Relaxed structures from a DFT study of atomic H adsorbed on bare Nb(110)

They can include metastable forms and reference structures, such as a clean host or a free molecule. Learned potentials proposed many of the starting structures, and made any amorphous part.

A slab (HNb64), relaxed in r2SCAN+rVV10 with the first 32 atoms held:
65
Lattice="11.4108 0 0 -3.8036 10.7582 0 0 0 24" pbc="T T F"
Nb 0.951 1.345 5
Nb 3.804 1.345 5
Nb 6.656 1.345 5
Nb 9.509 1.345 5
Nb 0 4.034 5
Nb 2.853 4.034 5
Nb 5.705 4.034 5
Nb 8.558 4.034 5
Nb -0.951 6.724 5
Nb 1.902 6.724 5
Nb 4.755 6.724 5
Nb 7.607 6.724 5
Nb -1.902 9.413 5
Nb 0.951 9.413 5
Nb 3.804 9.413 5
Nb 6.656 9.413 5
Nb 0 0 7.329
Nb 2.853 0 7.329
Nb 5.705 0 7.329
Nb 8.558 0 7.329
Nb -0.951 2.689 7.329
Nb 1.902 2.689 7.329
Nb 4.755 2.689 7.329
Nb 7.607 2.689 7.329
Nb -1.902 5.379 7.329
Nb 0.951 5.379 7.329
Nb 3.804 5.379 7.329
Nb 6.656 5.379 7.329
Nb -2.853 8.069 7.329
Nb 0 8.069 7.329
Nb 2.853 8.069 7.329
Nb 5.705 8.069 7.329
Nb 0.949 1.347 9.653
Nb 6.657 1.344 9.665
Nb 9.515 1.34 9.651
Nb 3.797 1.355 9.654
Nb 0.007 4.031 9.651
Nb 2.851 4.037 9.651
Nb 5.71 4.034 9.669
Nb 8.573 4.023 9.659
Nb -0.95 6.724 9.665
Nb 1.897 6.727 9.674
Nb 4.747 6.729 9.686
Nb 7.609 6.72 9.669
Nb -1.913 9.416 9.654
Nb 0.936 9.424 9.657
Nb 3.8 9.417 9.675
Nb 6.654 9.415 9.652
Nb 2.826 0.02 11.892
Nb 5.677 0.025 11.896
Nb 8.57 0.01 11.897
Nb -0.929 2.675 11.899
Nb 1.91 2.707 11.89
Nb 4.755 2.688 11.89
Nb 7.638 2.657 11.902
Nb -1.861 5.36 11.902
Nb 0.945 5.364 11.897
Nb 3.798 5.409 11.939
Nb 6.689 5.357 11.892
Nb -2.85 8.068 11.89
Nb -0.034 8.085 11.896
Nb 2.792 8.112 11.893
Nb 5.676 8.064 11.94
Nb 7.594 10.745 11.891
H 5.284 6.349 12.983

A slab (HNb64), relaxed in rev-vdW-DF2 with the first 32 atoms held:
65
Lattice="11.4062 0 0 -3.8021 10.7539 0 0 0 23.9904" pbc="T T F"
Nb 0.951 1.345 4.998
Nb 3.803 1.345 4.998
Nb 6.653 1.345 4.998
Nb 9.505 1.345 4.998
Nb 0 4.032 4.998
Nb 2.852 4.032 4.998
Nb 5.703 4.032 4.998
Nb 8.555 4.032 4.998
Nb -0.951 6.721 4.998
Nb 1.901 6.721 4.998
Nb 4.753 6.721 4.998
Nb 7.604 6.721 4.998
Nb -1.901 9.409 4.998
Nb 0.951 9.409 4.998
Nb 3.803 9.409 4.998
Nb 6.653 9.409 4.998
Nb 0 0 7.326
Nb 2.852 0 7.326
Nb 5.703 0 7.326
Nb 8.555 0 7.326
Nb -0.951 2.688 7.326
Nb 1.901 2.688 7.326
Nb 4.753 2.688 7.326
Nb 7.604 2.688 7.326
Nb -1.901 5.377 7.326
Nb 0.951 5.377 7.326
Nb 3.803 5.377 7.326
Nb 6.653 5.377 7.326
Nb -2.852 8.066 7.326
Nb 0 8.066 7.326
Nb 2.852 8.066 7.326
Nb 5.703 8.066 7.326
Nb 0.961 1.343 9.66
Nb 3.804 1.343 9.657
Nb 6.655 1.342 9.679
Nb 9.518 1.336 9.665
Nb 0 4.033 9.669
Nb 2.848 4.038 9.674
Nb 5.708 4.029 9.691
Nb 8.557 4.032 9.678
Nb -0.957 6.725 9.657
Nb 1.885 6.732 9.664
Nb 4.747 6.723 9.675
Nb 7.607 6.72 9.657
Nb -1.899 9.409 9.658
Nb 0.946 9.414 9.657
Nb 3.802 9.41 9.669
Nb 6.658 9.401 9.66
Nb 2.867 0.011 11.898
Nb -0.921 2.672 11.902
Nb 1.902 2.692 11.897
Nb 4.779 2.692 11.944
Nb 7.655 2.653 11.9
Nb 6.661 5.349 11.944
Nb -1.898 5.39 11.903
Nb 0.914 5.394 11.91
Nb 3.761 5.405 11.9
Nb 8.551 8.049 11.898
Nb -0.021 8.08 11.904
Nb 2.825 8.093 11.909
Nb 5.701 8.066 11.898
Nb -3.781 10.739 11.897
Nb 1.891 10.748 11.902
Nb 4.777 10.733 11.901
H 5.165 4.412 12.988

A slab (HNb64), relaxed in vdW-DF2 with the first 32 atoms held:
65
Lattice="11.7131 0 0 -3.9044 11.0433 0 0 0 24.636" pbc="T T F"
Nb 0.976 1.381 5.133
Nb 3.905 1.381 5.133
Nb 6.832 1.381 5.133
Nb 9.761 1.381 5.133
Nb 0 4.141 5.133
Nb 2.929 4.141 5.133
Nb 5.856 4.141 5.133
Nb 8.785 4.141 5.133
Nb -0.976 6.902 5.133
Nb 1.952 6.902 5.133
Nb 4.881 6.902 5.133
Nb 7.809 6.902 5.133
Nb -1.952 9.662 5.133
Nb 0.976 9.662 5.133
Nb 3.905 9.662 5.133
Nb 6.832 9.662 5.133
Nb 0 0 7.523
Nb 2.929 0 7.523
Nb 5.856 0 7.523
Nb 8.785 0 7.523
Nb -0.976 2.76 7.523
Nb 1.952 2.76 7.523
Nb 4.881 2.76 7.523
Nb 7.809 2.76 7.523
Nb -1.952 5.521 7.523
Nb 0.976 5.521 7.523
Nb 3.905 5.521 7.523
Nb 6.832 5.521 7.523
Nb -2.929 8.283 7.523
Nb 0 8.283 7.523
Nb 2.929 8.283 7.523
Nb 5.856 8.283 7.523
Nb 0.987 1.378 9.917
Nb 3.908 1.38 9.916
Nb 6.834 1.378 9.936
Nb 9.774 1.372 9.921
Nb 0 4.142 9.927
Nb 2.924 4.148 9.93
Nb 5.862 4.137 9.946
Nb 8.787 4.141 9.935
Nb -0.983 6.906 9.914
Nb 1.938 6.912 9.922
Nb 4.874 6.904 9.931
Nb 7.811 6.899 9.916
Nb -1.95 9.661 9.917
Nb 0.971 9.668 9.914
Nb 3.904 9.663 9.927
Nb 6.838 9.654 9.917
Nb 2.95 0.015 12.206
Nb 5.845 0 12.213
Nb -0.943 2.744 12.212
Nb 7.862 2.723 12.208
Nb 1.95 2.766 12.205
Nb -1.956 5.534 12.214
Nb 0.945 5.538 12.22
Nb 3.857 5.555 12.211
Nb -0.023 8.299 12.212
Nb 2.903 8.306 12.219
Nb 5.852 8.285 12.206
Nb 8.78 8.259 12.206
Nb -3.883 11.029 12.206
Nb 4.906 11.019 12.211
Nb 4.912 2.772 12.258
Nb 6.834 5.487 12.258
H 5.289 4.542 13.297

A slab (HNb64), relaxed in RPBE with the first 32 atoms held:
65
Lattice="11.5317 0 0 -3.8439 10.8722 0 0 0 24.2544" pbc="T T F"
Nb 0.961 1.359 5.053
Nb 3.844 1.359 5.053
Nb 6.727 1.359 5.053
Nb 9.61 1.359 5.053
Nb 0 4.077 5.053
Nb 2.883 4.077 5.053
Nb 5.766 4.077 5.053
Nb 8.649 4.077 5.053
Nb -0.961 6.795 5.053
Nb 1.922 6.795 5.053
Nb 4.805 6.795 5.053
Nb 7.688 6.795 5.053
Nb -1.922 9.513 5.053
Nb 0.961 9.513 5.053
Nb 3.844 9.513 5.053
Nb 6.727 9.513 5.053
Nb 0 0 7.407
Nb 2.883 0 7.407
Nb 5.766 0 7.407
Nb 8.649 0 7.407
Nb -0.961 2.717 7.407
Nb 1.922 2.717 7.407
Nb 4.805 2.717 7.407
Nb 7.688 2.717 7.407
Nb -1.922 5.436 7.407
Nb 0.961 5.436 7.407
Nb 3.844 5.436 7.407
Nb 6.727 5.436 7.407
Nb -2.883 8.155 7.407
Nb 0 8.155 7.407
Nb 2.883 8.155 7.407
Nb 5.766 8.155 7.407
Nb 0.971 1.357 9.761
Nb 3.846 1.358 9.759
Nb 6.728 1.356 9.78
Nb 9.622 1.351 9.765
Nb -0.001 4.078 9.771
Nb 2.88 4.082 9.774
Nb 5.772 4.072 9.791
Nb 8.651 4.077 9.779
Nb -0.968 6.799 9.758
Nb 1.908 6.805 9.766
Nb 4.801 6.796 9.775
Nb 7.69 6.794 9.759
Nb -1.92 9.512 9.76
Nb 0.956 9.517 9.758
Nb 3.843 9.514 9.771
Nb 6.731 9.505 9.761
Nb 2.9 0.013 12.007
Nb -0.929 2.703 12.014
Nb 1.92 2.722 12.008
Nb 7.742 2.68 12.011
Nb -1.921 5.45 12.013
Nb 0.927 5.453 12.019
Nb 3.81 5.459 12.012
Nb 8.644 8.136 12.007
Nb -0.022 8.169 12.015
Nb 2.857 8.18 12.018
Nb 5.763 8.158 12.008
Nb 4.828 10.849 12.013
Nb -3.822 10.857 12.008
Nb 1.91 10.867 12.012
Nb 4.834 2.729 12.058
Nb 6.728 5.403 12.058
H 5.219 4.463 13.103
